Relaxed point defects in HgCaO2 (R-3m)

Each is one defect in a periodic cell, named by the atoms that it adds and removes. Nearby atoms may have rearranged, and its site needn't be the most stable one. Unless it was free, the lattice is the bulk crystal's, which may come from another functional.

Na in place of one Ca atom (Ca11Hg12NaO24, charge +1), loosely relaxed in r2SCAN+rVV10:
48
Lattice="-7.0912 2.047 -6.2296 -1.7728 -7.1646 -6.2296 -8.8639 1.0235 6.2296" pbc="T T T"
Hg -8.961 -5.085 -12.362
O -8.894 -5.135 -10.384
Ca -8.88 -3.045 -9.344
O -7.062 -4.08 -8.302
O -10.768 -4.044 -8.289
O -8.876 -1.043 -8.101
Hg -14.695 -4.25 -6.687
Hg -10.75 -4.048 -6.313
Hg -7.073 -3.99 -6.324
Hg -12.396 -1.148 -6.317
Hg -5.279 -1.11 -6.17
Hg -8.847 -1.023 -6.118
O -14.373 -4.13 -4.715
O -10.742 -4.058 -4.351
O -3.526 -4.089 -4.357
O -7.106 -3.997 -4.352
O -12.384 -1.13 -4.342
O -5.333 -1.038 -4.192
O -8.813 -0.993 -4.142
Ca -5.335 -5.129 -3.37
Ca -14.2 -2.099 -3.253
Ca -12.383 -5.149 -3.187
Na -9.064 -4.77 -3.115
Ca -10.594 -2.121 -3.115
Ca -3.525 -2.082 -3.115
Ca -12.226 0.703 -3.116
Ca -5.315 1.019 -3.114
Ca -7.077 -2.078 -3.037
Ca -8.814 1.015 -2.978
O -7.497 -6.308 -2.637
O -5.317 -3.21 -2.056
O -12.459 -3.103 -2.087
O -3.522 0.004 -2.037
O -8.843 -2.961 -1.878
O -14.079 -0.096 -1.929
O -10.56 -0.075 -1.887
O -6.959 0.132 -1.516
Hg -12.418 -3.083 -0.11
Hg -3.489 -0.075 -0.059
Hg -8.849 -2.952 0.083
Hg -10.534 -0.074 0.088
Hg -6.699 0.368 0.455
O -3.519 -0.13 1.929
O -8.844 -2.932 2.059
O -10.514 -0.07 2.056
O -6.744 0.267 2.634
Ca -8.845 -1.019 3.371
O -8.935 1.076 4.355
